Relaxed structures: amorphous SiO2/HfO2 with an oxide layer of 75% W and 25% La

Each slab has the added oxide between SiO2 below and HfO2 above. Learned potentials melted, quenched and relaxed it. DFT then relaxed only its middle, for up to 12 steps.

A slab (Hf24La2O117Si24W6), relaxed in r2SCAN:
173
Lattice="10.5 0 0 0 10.5 0 0 0 30" pbc="T T F"
O 4.412 6.795 5.04
O 7.144 5.593 5.141
O 6.762 8.245 5.179
O 9.366 8.758 5.188
O 7.743 0.365 5.374
O 1.712 7.989 5.37
O 9.973 4.476 5.622
O 1.966 5.513 5.576
Si 6.051 6.814 5.555
Si 2.872 6.86 5.761
Si 7.913 9.271 5.769
O 7.751 3.126 5.919
Si 8.308 4.665 5.945
O 5.55 1.588 6.05
Si 0.274 8.526 6.008
Si 7.18 1.645 6.249
Si 0.908 4.649 6.482
O 0.64 10.018 6.499
O 3.124 0.401 6.6
O 1.903 3.441 7.005
Si 4.538 0.977 7.168
O 5.881 6.712 7.167
O 10.245 7.582 7.208
O 8.402 5.485 7.342
O 3.268 7.054 7.338
O 7.734 9.245 7.417
Si 1.796 0.036 7.47
O 4.245 4.676 7.543
O 7.498 1.3 7.827
O 0.429 5.288 7.914
Si 4.544 6.226 7.925
Si 3.195 3.532 8.017
Si 9.655 6.299 7.993
O 5.365 10.351 8.018
O 4.045 2.17 8.125
O 1.057 1.199 8.365
Si 6.973 10.341 8.376
O 2.264 9.379 8.516
O 9.299 6.896 9.432
O 4.41 6.44 9.523
O 2.934 3.632 9.61
O 7.252 10.171 9.949
Si 0.593 1.237 9.951
O 7.971 4.776 10.028
Si 2.627 9.622 10.116
O 9.539 0.851 10.229
O 3.917 0.001 10.47
O 7.267 2.155 10.453
O 0.804 2.739 10.462
Si 8.499 6.187 10.62
O 1.382 0.029 10.715
La 4.706 2.175 10.673
Si 3.282 6.618 10.728
O 2.642 8.097 10.697
Si 8.075 0.779 10.849
O 2.192 5.472 10.935
O 7.215 7.116 11.038
Si 7.447 3.665 11.108
Si 1.884 3.814 11.167
O 5.984 4.036 11.566
O 9.417 5.966 11.915
O 2.972 2.887 12.035
O 4.281 6.58 12.045
O 8.718 3.459 12.091
O 7.905 0.525 12.442
W 5.95 7.229 12.381
O 0.804 4.148 12.458
Si 9.789 4.558 12.669
O 5.753 8.888 12.663
O 5.569 1.523 13.251
Si 7.022 1.016 13.755
O 6.546 6.463 13.843
La 3.399 1.599 13.981
O 9.333 4.695 14.215
O 7.914 2.263 14.455
O 2.532 7.45 14.907
O 6.848 10.437 14.945
O 2.669 3.377 15.199
O 8.117 8.192 15.244
O 3.174 10.167 15.269
W 8.366 3.708 15.511
O 6.819 4.52 15.453
O 5.111 8.013 15.473
O 0.007 3.176 15.829
Hf 6.761 6.765 15.918
W 3.437 8.49 15.901
Si 7.611 9.48 16.065
O 0.556 7.243 16.516
W 1.573 3.479 16.619
O 8.648 5.655 16.623
O 8.457 0.149 16.885
O 8.301 2.823 17.096
O 5.358 5.999 17.19
O 6.846 8.589 17.245
O 1.845 1.978 17.533
O 3.194 4.397 17.626
W 9.983 6.525 17.625
O 0.757 4.799 17.712
O 2.958 8.367 17.693
O 9.116 7.989 18.137
Si 4.564 5.081 18.214
W 8.226 1.274 18.392
O 6.365 1.391 18.426
O 5.599 3.996 18.909
O 9.949 1.43 18.992
O 9.143 5.702 19.329
O 0.918 6.738 19.262
Hf 7.328 8.431 19.335
O 5.677 9.463 19.384
O 3.833 5.846 19.544
O 0.986 9.972 19.492
O 8.229 10.282 19.526
Hf 1.681 1.475 19.623
Hf 1.926 4.714 19.593
O 6.515 6.57 19.594
Hf 2.08 8.354 19.588
Hf 5.011 2.14 19.778
O 7.992 2.816 19.761
O 3.575 0.572 19.867
O 3.142 3.053 19.935
O 0.632 3.264 19.872
Hf 7.462 4.749 19.998
O 8.864 8.172 20.844
O 3.586 8.207 20.884
Hf 4.833 9.879 21.049
Hf 9.906 9.986 21.024
Hf 10.075 6.488 21.057
Hf 5.074 6.624 21.065
Hf 9.622 2.737 21.164
O 5.758 1.237 21.325
O 1.234 5.222 21.405
O 0.867 8.246 21.442
O 0.883 1.215 21.46
O 8.862 4.691 21.501
O 6.095 4.9 21.496
O 6.165 8.272 21.544
O 8.83 1.039 21.636
O 10.246 3.015 23.143
O 10.245 6.514 23.143
O 10.245 10.014 23.143
O 4.992 3.016 23.167
O 4.992 6.516 23.166
O 4.991 10.015 23.167
O 2.273 6.51 23.349
O 2.274 3.008 23.352
O 7.519 3.018 23.351
O 7.518 6.515 23.351
O 2.274 10.011 23.352
O 7.517 10.016 23.353
Hf 1.16 1.26 23.631
Hf 6.404 1.266 23.648
Hf 1.16 4.76 23.628
Hf 6.404 4.765 23.649
Hf 1.159 8.261 23.628
Hf 6.404 8.264 23.648
Hf 3.74 3.009 24.75
Hf 8.996 3.015 24.731
Hf 3.739 6.51 24.748
Hf 8.996 6.513 24.73
Hf 3.74 10.009 24.75
Hf 8.995 10.014 24.73
O 5.035 1.263 25.122
O 10.287 1.264 25.098
O 5.035 4.763 25.124
O 10.29 4.761 25.099
O 5.035 8.261 25.123
O 10.289 8.265 25.097
O 2.591 1.259 25.171
O 7.848 1.267 25.165
O 2.592 4.76 25.166
O 7.85 4.766 25.167
O 2.591 8.259 25.166
O 7.85 8.264 25.165

A slab (Hf24La2O117Si24W6), relaxed in r2SCAN:
173
Lattice="10.5 0 0 0 10.5 0 0 0 30" pbc="T T F"
O 4.008 6.889 5.168
O 0.987 2.714 5.306
O 1.86 5.415 5.294
O 1.375 8.033 5.351
O 0.278 0.039 5.498
O 5.607 4.732 5.538
O 6.736 7.254 5.552
O 9.162 8.438 5.705
Si 2.464 6.873 5.764
O 5.872 1.86 5.889
Si 0.933 4.253 5.927
Si 5.41 6.345 5.862
O 9.908 4.815 6.033
Si 0.179 8.973 6.004
Si 1.073 1.298 6.157
O 6.916 9.828 6.151
Si 7.649 8.38 6.343
O 2.594 0.757 6.378
Si 6.163 3.413 6.355
O 7.766 3.491 6.374
Si 6.219 0.589 6.886
Si 8.824 4.387 7.173
O 2.664 7.051 7.384
O 1.383 4.031 7.456
O 5.21 6.527 7.46
O 4.829 0.07 7.582
O 0.377 8.959 7.603
O 0.527 1.597 7.687
Si 3.307 0.58 7.833
O 5.564 3.476 7.856
O 8.032 5.595 7.853
O 7.292 1.156 7.998
O 7.77 8.082 7.953
Si 3.836 6.4 8.311
Si 0.557 3.048 8.435
O 9.531 3.603 8.413
O 3.46 4.846 8.434
O 3.392 2.081 8.456
Si 4.21 3.451 8.719
O 2.446 10.055 8.796
Si 7.906 6.838 8.96
Si 1.18 9.057 8.986
Si 7.648 1.667 9.517
O 1.297 7.57 9.615
O 4.026 7.07 9.716
O 9.198 1.262 9.807
O 7.534 3.277 9.91
O 9.195 7.097 9.902
O 1.018 2.915 9.983
O 6.609 6.83 9.968
O 0.285 9.748 10.124
O 4.609 3.248 10.284
O 0.349 5.268 10.472
Si 0.176 6.876 10.59
O 6.798 0.933 10.702
Si 5.197 6.807 10.794
Si 9.882 0.283 10.879
Si 0.431 3.851 11.192
Si 7.894 3.806 11.417
O 5.139 5.389 11.554
O 9.442 3.35 11.72
Si 5.073 3.797 11.722
O 8.748 10.079 11.76
O 7.967 5.388 11.921
O 4.595 7.762 11.924
O 0.412 1.027 11.96
Si 7.239 0.128 12.071
O 0.413 7.276 12.12
O 6.557 3.312 12.225
O 6.216 9.454 12.284
O 1.463 3.932 12.432
O 3.024 10.434 12.455
O 4.02 3.369 12.865
W 1.652 0.595 13.239
O 7.342 0.95 13.478
W 4.894 8.696 13.535
Si 2.589 3.639 13.564
W 8.351 6.031 13.658
O 8.618 7.721 13.692
O 2.121 2.144 14.148
O 9.859 5.291 14.239
O 3.28 8.221 14.21
O 0.973 9.842 14.237
La 1.074 7.312 14.308
O 5.964 7.616 14.331
O 5.127 10.44 14.423
O 2.679 4.788 14.686
O 7.314 5.399 14.992
W 6.65 0.612 15.284
O 8.247 10.091 15.614
O 6.846 2.255 15.805
O 9.535 7.513 16.061
La 8.649 4.223 16.529
Hf 3.146 5.146 16.673
O 1.618 6.449 16.697
W 9.141 9.028 16.831
O 6.003 10.382 16.781
O 0.189 3.007 16.945
O 2.878 3.03 16.934
O 4.689 6.295 16.891
O 0.123 10.011 16.959
O 7.705 8.863 18.004
W 1.534 2.71 18.067
O 2.218 0.977 18.322
O 7.066 4.616 18.251
O 9.687 5.302 18.363
O 1.861 4.679 18.476
O 7.385 1.482 18.616
Hf 0.836 6.616 18.636
O 9.987 8.286 18.623
O 2.039 8.388 18.629
O 4.848 1.322 18.748
O 4.492 4.551 18.659
Hf 5.66 6.326 18.652
O 5.038 8.317 18.793
O 10.326 1.379 18.904
Hf 6.086 10.159 18.857
Hf 0.803 10.05 19.035
Hf 6.015 2.999 19.073
O 7.387 6.682 19.845
O 2.154 2.859 19.998
Hf 8.761 1.472 20.14
Hf 8.674 4.89 20.104
Hf 3.422 8.304 20.109
Hf 3.426 1.204 20.182
Hf 3.195 4.701 20.215
O 2.172 6.486 20.209
Hf 8.566 8.316 20.173
O 7.485 10.025 20.299
O 7.387 3.214 20.462
O 4.651 6.401 20.494
O 2.235 10.062 20.488
O 9.862 3.241 20.62
O 9.895 6.576 20.637
O 9.984 9.976 20.617
O 4.745 10.053 20.599
O 4.649 3.028 20.677
O 3.532 1.307 22.282
O 8.782 1.31 22.271
O 3.532 4.806 22.282
O 8.786 4.812 22.268
O 3.528 8.314 22.283
O 8.782 8.321 22.268
O 0.814 1.311 22.474
O 6.06 1.308 22.476
O 0.814 4.809 22.47
O 6.06 4.811 22.469
O 0.811 8.313 22.475
O 6.058 8.311 22.47
Hf 4.946 3.059 22.763
Hf 10.199 3.059 22.753
Hf 4.945 6.56 22.763
Hf 10.201 6.56 22.752
Hf 4.943 10.06 22.766
Hf 10.197 10.063 22.756
Hf 2.283 1.308 23.868
Hf 7.537 1.309 23.859
Hf 2.282 4.806 23.866
Hf 7.536 4.811 23.853
Hf 2.281 8.31 23.869
Hf 7.535 8.312 23.855
O 3.58 3.056 24.239
O 8.83 3.062 24.224
O 3.58 6.559 24.239
O 8.833 6.563 24.221
O 3.579 10.059 24.244
O 8.831 10.063 24.231
O 1.135 3.06 24.29
O 6.391 3.064 24.284
O 1.138 6.557 24.284
O 6.391 6.562 24.282
O 1.136 10.061 24.29
O 6.389 10.058 24.288

A slab (Hf24La2O117Si24W6), relaxed in r2SCAN:
173
Lattice="10.5 0 0 0 10.5 0 0 0 31" pbc="T T F"
O 7.545 0.778 5.456
O 10.329 0.141 5.572
O 1.851 8.677 5.684
O 4.796 1.503 5.8
O 2.276 0.732 5.95
O 2.401 5.958 5.902
O 6.737 3.185 5.968
Si 8.825 0.057 6.185
Si 6.364 1.635 6.213
O 4.416 7.71 6.185
O 8.548 8.969 6.179
Si 2.773 7.508 6.337
Si 1.202 10.078 6.277
O 6.147 5.694 6.38
O 2.776 3.269 6.46
Si 3.366 1.736 6.567
O 0.393 4.509 6.916
Si 2.027 4.667 6.87
Si 6.69 4.343 7.08
O 9.346 6.672 7.121
Si 5.548 6.995 7.141
Si 8.456 7.984 7.445
O 8.212 4.478 7.623
O 8.913 0.657 7.717
Si 9.656 5.201 7.732
O 6.854 7.806 7.653
O 6.475 1.238 7.795
O 2.497 7.604 7.937
O 0.888 9.844 7.868
O 3.584 1.217 8.082
O 5.593 3.934 8.223
O 2.55 5.073 8.358
O 4.798 6.534 8.502
O 9.142 8.653 8.75
Si 7.773 1.135 8.779
Si 3.217 6.475 8.848
Si 0.05 9.358 9.17
Si 3.568 0.184 9.305
O 10.115 5.268 9.279
O 4.319 9.368 9.315
O 8.476 2.47 9.363
Si 5.553 4.179 9.928
O 7.502 0.104 9.992
O 10.113 0.093 10.156
O 0.935 8.447 10.177
O 4.012 3.944 10.372
O 2.783 6.618 10.368
O 2.668 0.743 10.51
O 6.023 5.592 10.636
O 6.546 3.153 10.756
Si 10.491 4.833 10.77
Si 8.159 2.908 10.897
O 1.32 3.897 10.875
Si 8.759 0.157 11.047
Si 1.526 7.308 11.146
O 9.135 4.122 11.347
Si 2.834 3.924 11.508
O 0.353 6.231 11.493
O 8.537 1.59 11.792
Si 2.686 1 12.142
O 8.769 9.469 12.111
Si 6.135 6.17 12.162
O 7.242 7.357 12.183
O 3.065 2.562 12.334
O 2.926 5.082 12.626
O 2.221 7.691 12.551
O 1.129 0.915 12.739
O 4.787 6.901 12.684
O 3.721 0.076 12.905
Si 8.179 8.317 13.06
O 6.573 4.967 13.18
Si 3.269 6.591 13.209
O 9.447 7.366 13.566
O 9.566 2.773 13.943
O 6.135 2.389 14.078
W 0.285 1.613 14.269
O 7.539 8.978 14.386
La 5.277 10.375 14.49
W 6.54 3.923 14.806
O 3.122 6.561 14.774
O 10.039 0.251 15.23
O 1.472 2.504 15.172
W 9.411 6.528 15.202
O 7.89 5.643 15.318
O 0.246 5.432 15.363
O 5.044 4.416 15.518
O 7.061 0.582 15.935
O 3.916 1.108 15.937
La 2.554 4.748 16.012
O 7.483 3.273 16.273
Hf 8.533 9.784 16.262
O 9.537 7.878 16.362
O 4.544 8.739 16.486
O 7.136 8.613 17.271
Hf 7.045 1.761 17.544
W 3.713 1.514 17.653
O 2.537 2.8 17.684
O 8.751 0.416 17.934
O 5.25 2.59 17.852
W 5.485 8.624 17.935
O 2.162 5.681 17.963
O 5.592 0.164 18.134
O 2.623 0.105 18.225
O 5.404 6.884 18.487
O 7.281 1.671 19.699
O 8.448 6.848 19.724
O 4.505 9.121 19.668
O 3.894 4.184 19.84
Hf 2.11 5.346 19.826
O 3.913 1.41 19.909
O 7.082 4.415 19.854
O 7.308 9.517 19.884
O 0.35 1.041 19.974
O 0.199 4.338 20.003
Hf 8.931 0.425 20.111
Hf 5.451 5.524 20.077
Hf 2.183 0.303 20.198
Hf 5.701 0.337 20.271
O 0.683 6.8 20.428
O 3.487 6.589 20.599
W 9.616 5.99 20.735
O 5.934 7.073 21.306
Hf 7.285 3.139 21.357
O 9.02 1.972 21.464
Hf 0.375 2.872 21.45
Hf 3.869 2.966 21.455
Hf 4.106 8.205 21.468
Hf 7.602 8.243 21.452
O 2.128 1.801 21.599
O 5.668 1.868 21.649
O 2.482 9.471 21.615
O 2.104 4.284 21.834
O 9.011 9.738 21.756
O 5.528 4.394 21.901
O 9.104 4.435 21.865
O 5.705 9.589 21.918
O 9.115 6.956 22.152
O 0.391 3.195 23.545
O 3.893 3.195 23.542
O 7.395 3.197 23.54
O 0.385 8.447 23.538
O 3.894 8.445 23.538
O 7.404 8.447 23.538
O 0.392 0.474 23.732
O 3.893 0.47 23.733
O 7.395 0.473 23.729
O 0.39 5.721 23.734
O 3.891 5.72 23.734
O 7.392 5.723 23.729
Hf 2.139 4.606 24.027
Hf 5.643 4.607 24.024
Hf 9.14 4.604 24.025
Hf 2.14 9.86 24.021
Hf 5.645 9.858 24.019
Hf 9.143 9.855 24.023
Hf 0.392 1.94 25.127
Hf 3.893 1.942 25.124
Hf 7.395 1.94 25.123
Hf 0.389 7.194 25.122
Hf 3.892 7.193 25.121
Hf 7.394 7.193 25.12
O 2.142 0.794 25.548
O 5.644 0.793 25.547
O 2.142 3.235 25.5
O 5.644 3.235 25.495
O 9.138 3.232 25.499
O 2.141 6.046 25.549
O 5.643 6.045 25.548
O 9.139 6.041 25.55
O 2.138 8.486 25.489
O 5.645 8.485 25.489
O 9.143 8.484 25.5
O 9.142 0.789 25.55

A slab (Hf24La2O117Si24W6), relaxed in r2SCAN:
173
Lattice="10.5 0 0 0 10.5 0 0 0 30" pbc="T T F"
O 3.939 5.173 5.027
O 6.318 6.711 5.004
O 8.316 8.392 5.182
O 9.181 1.003 5.324
O 1.421 1.264 5.258
O 1.202 4.577 5.322
O 3.978 0.631 5.458
O 8.992 4.563 5.52
O 10.44 6.802 5.53
O 5.67 9.144 5.49
O 0.269 9.429 5.458
O 6.534 1.057 5.683
Si 5.37 5.598 5.695
Si 0.126 0.5 5.841
Si 6.825 8.054 5.765
O 6.305 4.277 5.852
Si 2.709 4.539 5.914
Si 9.786 8.22 5.889
Si 10.389 5.257 6.003
Si 5.329 0.082 6.133
Si 2.78 1.459 6.127
O 3.137 3.019 6.212
Si 7.97 1.132 6.405
Si 7.769 4.099 6.51
O 8.038 2.604 7.04
O 4.993 6.322 7.096
O 2.613 5.385 7.299
O 7.034 8.044 7.394
O 0.086 0.824 7.454
O 9.595 8.329 7.504
O 8.042 10.459 7.517
O 2.591 0.856 7.628
O 10.423 5.112 7.637
O 5.168 0.045 7.756
O 7.86 4.992 7.86
Si 3.793 6.082 8.139
Si 8.206 8.943 8.083
Si 1.27 0.757 8.555
Si 9.235 4.966 8.729
O 3.434 7.417 8.979
O 4.165 4.79 9.121
Si 5.185 0.473 9.33
O 1.335 2.093 9.453
O 4.702 2.068 9.544
O 9.463 3.623 9.544
O 1.053 10.008 9.551
O 9.295 6.24 9.721
O 8.187 8.67 9.659
O 6.651 0.452 10.005
O 4.373 9.72 10.044
Si 4.32 3.554 10.159
O 6.827 6.518 10.438
Si 3.708 8.255 10.372
Si 8.276 7.242 10.453
O 8.909 1.543 10.933
Si 1.712 2.298 11.014
Si 9.445 3.074 11.059
O 3.019 3.256 11.092
O 5.396 4.349 11.182
O 2.383 8.631 11.241
Si 1.318 9.861 11.168
Si 7.478 0.883 11.341
O 4.512 7.157 11.299
Si 5.683 6.041 11.468
O 1.944 0.805 11.645
O 0.45 3.042 11.692
O 8.485 4.006 11.934
O 8.757 7.612 11.937
O 0.011 9.542 12.056
O 6.628 1.958 12.176
O 7.848 10.08 12.244
Si 9.067 9.045 12.658
Hf 6.803 3.799 12.936
O 6.224 5.773 12.95
O 8.91 8.886 14.24
O 5.518 3.079 14.393
O 5.308 0.43 14.484
O 8.18 3.749 14.572
O 0.112 2.413 14.93
O 1.892 4.474 15.285
O 3.054 1.96 15.444
La 7 9.488 15.353
W 4.916 1.857 15.544
O 8.364 1.236 15.874
W 8.892 2.899 15.941
W 1.502 2.95 15.975
O 5.016 8.291 16.394
O 5.938 0.683 16.798
O 0.902 8.555 16.847
O 1.137 1.015 16.925
O 5.098 3.057 16.93
O 10.376 3.764 16.903
O 2.86 6.504 16.966
O 5.622 5.622 17.057
La 0.591 6.175 17.227
O 7.846 3.663 17.251
W 4.514 6.96 17.424
O 2.242 3.395 17.764
W 1.309 9.993 17.8
O 7.51 8.9 17.854
Hf 6.23 3.99 18.378
Hf 6.766 0.353 18.547
O 2.937 9.842 18.558
O 8.383 1.442 18.834
O 5.622 2.016 19.136
O 0.116 10.026 19.09
O 4.21 4.741 19.222
O 9.655 6.635 19.188
O 4.456 7.4 19.194
O 1.447 5.51 19.259
O 6.701 5.936 19.359
Hf 7.952 7.643 19.403
W 2.594 4.004 19.458
O 5.625 9.708 19.822
O 0.327 2.614 19.869
O 3.145 2.46 20.296
O 7.132 3.554 20.304
O 8.459 9.385 20.427
Hf 8.794 2.361 20.488
O 1.737 8.227 20.604
Hf 3.429 9.361 20.57
Hf 0.261 5.848 21.015
Hf 5.422 6.228 20.95
Hf 5.496 2.4 21.102
Hf 0.15 9.416 21.086
O 1.931 0.184 21.173
O 6.905 7.59 21.233
O 7.22 1.149 21.336
O 1.853 4.309 21.258
Hf 1.345 2.101 21.404
Hf 6.705 9.677 21.474
O 9.605 4.347 21.563
O 4.58 0.562 21.68
O 9.941 0.912 21.659
O 4.831 4.308 21.663
O 9.884 7.603 21.695
O 4.319 7.832 21.668
O 0.49 2.485 23.285
O 5.74 2.485 23.287
O 0.49 5.994 23.282
O 5.741 5.99 23.286
O 0.492 9.492 23.284
O 5.741 9.491 23.286
O 3.213 2.495 23.48
O 8.462 2.496 23.48
O 3.213 5.994 23.481
O 8.462 5.994 23.479
O 3.213 9.493 23.479
O 8.464 9.493 23.48
Hf 4.329 0.744 23.769
Hf 9.579 0.744 23.767
Hf 4.327 4.245 23.773
Hf 9.576 4.246 23.769
Hf 4.328 7.745 23.77
Hf 9.579 7.744 23.767
Hf 1.742 2.491 24.869
Hf 6.993 2.492 24.871
Hf 1.742 5.993 24.869
Hf 6.993 5.993 24.871
Hf 1.742 9.492 24.869
Hf 6.994 9.492 24.87
O 0.449 0.744 25.241
O 5.7 0.744 25.242
O 0.45 4.245 25.238
O 5.7 4.243 25.244
O 0.449 7.745 25.241
O 5.7 7.747 25.242
O 2.89 0.743 25.293
O 8.141 0.743 25.293
O 2.89 4.243 25.297
O 8.141 4.245 25.296
O 2.89 7.743 25.294
O 8.142 7.742 25.295

A slab (Hf24La2O117Si24W6), relaxed in r2SCAN:
173
Lattice="10.5 0 0 0 10.5 0 0 0 31" pbc="T T F"
O 1.486 5.811 5.417
O 1.448 0.438 5.711
O 2.027 2.975 5.673
O 0.643 8.482 5.774
O 9.312 0.175 6.092
O 3.98 1.221 6.088
Si 1.259 4.335 6.13
O 10.128 4.132 6.17
O 6.756 0.891 6.254
Si 1.515 7.2 6.326
O 5.111 9.277 6.335
Si 0.287 9.986 6.333
Si 2.407 1.551 6.407
O 3.102 7.544 6.54
Si 5.26 0.381 6.659
Si 8.188 0.898 7.066
Si 4.492 8.036 7.218
O 7.865 5.227 7.347
O 8.543 2.497 7.393
Si 9.067 4.085 7.425
O 5.612 6.841 7.414
O 1.867 4.511 7.634
O 0.76 6.857 7.732
O 2.063 1.444 8.037
O 0.387 9.993 7.956
Si 6.961 6.324 8.212
O 5.217 0.581 8.26
O 8.077 10.421 8.411
Si 0.943 5.465 8.554
O 7.754 7.709 8.645
O 10.018 4.666 8.676
O 4.125 8.691 8.675
Si 0.948 0.635 8.957
O 10.247 1.7 9.332
Si 7.736 9.154 9.394
Si 4.861 9.972 9.368
O 6.462 5.495 9.492
O 8.027 3.369 9.946
O 1.784 5.615 9.942
O 6.253 9.374 9.951
O 1.424 10.466 10.309
Si 9.29 2.436 10.419
Si 6.953 4.436 10.626
O 4.233 0.123 10.678
O 8.698 9.041 10.699
O 1.932 8.019 10.938
O 10.146 6.5 11.05
Si 1.279 6.57 11.196
O 5.663 3.839 11.319
O 8.575 1.318 11.354
O 10.292 3.317 11.353
O 2.868 2.114 11.56
Si 1.544 9.46 11.563
O 7.799 5.332 11.693
La 3.46 4.157 11.845
Si 3.608 0.791 12.018
Si 9.119 6.04 12.258
Si 9.101 8.946 12.263
O 0.18 9.25 12.377
O 1.827 5.91 12.534
O 2.629 10.102 12.564
O 8.765 7.484 12.94
Si 8.452 1.179 12.961
Si 10.414 3.396 12.97
O 8.451 10.082 13.226
O 4.611 1.182 13.264
O 9.805 4.948 13.3
O 1.412 3.507 13.504
O 7.11 1.778 13.569
O 9.625 2.118 13.592
Si 5.67 1.93 14.225
O 3.526 5.196 14.207
O 5.415 3.533 14.397
O 6.055 6.153 14.502
Hf 1.506 5.257 14.618
Si 4.943 4.987 14.902
O 0.612 6.91 14.853
O 7.477 8.217 15.306
O 5.684 1.381 15.764
O 0.059 4.083 15.767
O 5.011 8.633 15.913
W 6.176 7.289 16.033
La 9.628 7.687 16.178
O 4.895 5.504 16.459
O 2.232 5.156 16.742
O 2.941 7.589 16.733
O 0.215 9.833 16.667
O 3.485 0.47 17.009
O 4.083 3.172 16.956
O 7.516 6.72 17.286
W 4.773 1.688 17.395
W 0.037 4.173 17.544
O 10.286 5.937 17.659
W 3.351 6.135 17.737
Hf 3.947 9.104 17.7
O 1.392 2.947 17.916
O 5.17 7.247 18.025
O 8.454 10.202 18.03
O 8.99 3.414 18.059
O 5.71 10.218 18.056
W 0.288 9.917 18.408
O 6.399 1.987 18.47
O 2.041 9.463 18.633
O 9.892 8.432 19.023
W 7.157 0.111 19.123
O 10.48 1.029 19.079
O 2.417 6.937 19.07
O 3.87 1.823 19.314
O 3.633 4.822 19.313
O 6.156 4.882 19.261
Hf 7.081 6.664 19.271
Hf 2.258 3.234 19.692
Hf 7.59 3.459 19.68
O 0.703 4.571 19.712
O 4.173 8.819 19.715
O 8.531 5.354 19.767
O 7.202 8.765 19.883
O 8.166 1.479 19.961
Hf 2.283 8.309 20.6
O 6.075 0.179 20.855
O 0.802 9.744 20.884
O 1.268 2.216 21.026
Hf 4.888 4.947 20.951
O 5.937 6.761 20.991
Hf 9.987 1.477 21.108
O 6.047 3.2 21.105
Hf 10.044 5.354 21.113
Hf 4.643 1.566 21.177
O 0.688 7.079 21.154
Hf 9.677 8.569 21.15
Hf 5.323 8.713 21.262
O 9.039 3.376 21.42
O 3.536 3.412 21.57
O 8.682 6.897 21.678
O 3.526 7.106 21.666
O 3.646 10.273 21.693
O 8.849 10.316 21.699
O 4.751 1.616 23.279
O 9.998 1.626 23.268
O 4.755 5.119 23.277
O 10 5.123 23.271
O 4.755 8.611 23.282
O 10.002 8.62 23.272
O 2.224 1.611 23.463
O 7.471 1.626 23.471
O 2.225 5.111 23.465
O 7.473 5.128 23.476
O 2.229 8.61 23.47
O 7.473 8.623 23.475
Hf 3.341 3.363 23.757
Hf 8.586 3.376 23.756
Hf 3.343 6.859 23.76
Hf 8.588 6.875 23.76
Hf 3.341 10.362 23.762
Hf 8.586 10.375 23.755
Hf 0.751 1.614 24.852
Hf 6.002 1.621 24.865
Hf 0.752 5.112 24.855
Hf 6.002 5.121 24.867
Hf 0.753 8.612 24.856
Hf 6.004 8.619 24.869
O 4.708 3.371 25.234
O 9.958 3.371 25.228
O 4.705 6.863 25.242
O 9.956 6.87 25.233
O 4.705 10.368 25.241
O 9.955 10.375 25.226
O 1.9 3.36 25.278
O 7.151 3.373 25.287
O 1.897 6.859 25.279
O 7.15 6.875 25.293
O 1.896 10.361 25.279
O 7.148 10.373 25.284
